Relaxed surfaces of MnSi (P213)

Miller indices refer to the conventional cell with roughly a = 4.5 Å. A slab's termination, or an adsorbate's site, needn't be the most stable one. Unless it was free, the lattice is the bulk crystal's, which may come from another functional.

A (100) slab (12 Mn and 12 Si atoms, net moment 26.9 μB), relaxed in r2SCAN:
24
Lattice="4.5565 0 0 0 4.5565 0 0 0 26.6817" pbc="T T F"
Mn 0.653 0.477 7.178
Si 1.615 2.765 7.244
Si 2.976 0.696 8
Mn 3.914 2.903 8.119
Mn 1.635 3.903 9.441
Si 0.696 1.571 9.517
Si 3.853 3.863 10.324
Mn 2.911 1.642 10.413
Mn 0.626 0.625 11.716
Si 1.569 2.971 11.774
Si 2.977 0.699 12.626
Mn 3.917 2.911 12.704
Mn 1.639 3.924 13.978
Si 0.699 1.579 14.056
Si 3.847 3.864 14.907
Mn 2.904 1.653 14.966
Mn 0.633 0.637 16.269
Si 1.574 2.971 16.358
Si 2.974 0.707 17.165
Mn 3.913 2.931 17.24
Mn 1.636 3.932 18.562
Si 0.697 1.582 18.681
Si 3.893 4.07 19.437
Mn 2.931 1.802 19.503

A (110) slab (16 Mn and 16 Si atoms, net moment 36.7 μB), relaxed in r2SCAN:
32
Lattice="4.5565 0 0 0 6.4439 0 0 0 26.7848" pbc="T T F"
Si 1.583 1.151 7.068
Si 0.652 5.407 7.721
Mn 3.871 0.926 7.786
Mn 2.902 4.895 8.4
Mn 0.688 3.14 8.543
Si 3.008 2.629 9.285
Mn 1.629 0.691 9.437
Si 3.853 6.419 10.005
Si 1.586 4.82 10.363
Si 0.708 2.228 10.983
Mn 3.923 4.099 10.969
Mn 2.921 1.615 11.669
Mn 0.641 6.439 11.896
Mn 1.646 3.937 12.588
Si 2.988 5.827 12.575
Si 3.858 3.224 13.197
Si 1.579 1.608 13.588
Mn 3.924 0.896 14.197
Si 0.709 5.45 14.21
Mn 2.919 4.837 14.889
Mn 0.643 3.217 15.116
Mn 1.645 0.733 15.816
Si 2.987 2.604 15.802
Si 3.864 0.013 16.421
Si 1.575 4.857 16.78
Mn 3.907 4.142 17.348
Si 0.73 2.204 17.499
Mn 2.966 1.693 18.242
Mn 0.624 6.382 18.385
Mn 1.592 3.907 18.999
Si 2.93 5.87 19.063
Si 3.862 3.682 19.717

A (210) slab (20 Mn and 20 Si atoms, net moment 49.3 μB), relaxed in r2SCAN:
40
Lattice="4.5565 0 0 0 10.1887 0 0 0 23.0615" pbc="T T F"
Mn 1.861 3.067 7.096
Si 1.313 0.636 7.189
Mn 0.626 5.928 7.228
Si 0.602 8.382 7.155
Si 4.123 2.554 7.339
Mn 2.877 7.513 7.575
Si 2.931 5.093 7.702
Mn 3.647 0.017 7.75
Si 0.761 4.12 9.12
Mn 1.62 9.371 9.199
Mn 0.641 1.722 9.36
Si 1.606 6.854 9.435
Si 3.857 8.48 9.548
Mn 2.975 3.347 9.607
Mn 3.948 5.928 9.739
Si 2.965 0.961 9.91
Si 0.712 0.064 11.248
Mn 1.684 5.264 11.21
Mn 0.637 7.877 11.362
Si 1.621 2.758 11.47
Si 3.899 4.374 11.591
Mn 2.915 9.444 11.699
Si 2.99 7.068 11.813
Mn 3.962 1.868 11.852
Si 0.686 6.171 13.151
Mn 1.67 1.204 13.322
Mn 0.697 3.785 13.454
Si 1.579 8.84 13.513
Si 3.884 0.279 13.626
Mn 2.919 5.41 13.702
Si 3.04 3.012 13.942
Mn 3.899 7.949 13.862
Mn 1.369 7.115 15.311
Si 0.653 2.039 15.36
Mn 0.599 9.807 15.486
Si 1.845 4.578 15.722
Mn 2.905 1.204 15.834
Si 3.592 6.496 15.872
Si 2.88 8.939 15.906
Mn 4.139 4.065 15.966

A (111) slab (16 Mn and 16 Si atoms, net moment 37.8 μB), relaxed in r2SCAN with the first 14 atoms held:
32
Lattice="6.4439 0 0 3.2219 5.5806 0 0 0 24.4911" pbc="T T F"
Mn 2.507 0.413 10.626
Mn 4.833 1.965 10.626
Mn 2.325 3.203 10.626
Si 7.058 1.506 11.399
Si 4.219 4.296 11.399
Si 8.055 5.359 11.399
Mn 6.444 3.72 12.09
Si 3.222 1.86 12.401
Mn 1.611 0.105 13.256
Mn 5.547 1.343 13.256
Mn 2.507 4.133 13.256
Si 7.441 2.436 14.029
Si 4.833 3.499 14.029
Si 7.058 5.226 14.029
Si 0 0 7.15
Mn 5.798 2.272 7.961
Mn 8.021 3.886 7.961
Mn 5.512 5.004 7.961
Si 4.234 0.591 8.714
Si 1.617 1.618 8.714
Si 3.815 3.371 8.714
Mn 0 0 9.562
Si 6.444 3.72 9.792
Mn 3.222 1.86 14.745
Si 0 0 15
Mn 5.724 2.245 15.898
Mn 8.081 3.834 15.898
Mn 5.527 5.082 15.898
Si 4.245 0.554 16.615
Si 1.579 1.627 16.615
Si 3.841 3.399 16.615
Mn 0 0 17.34
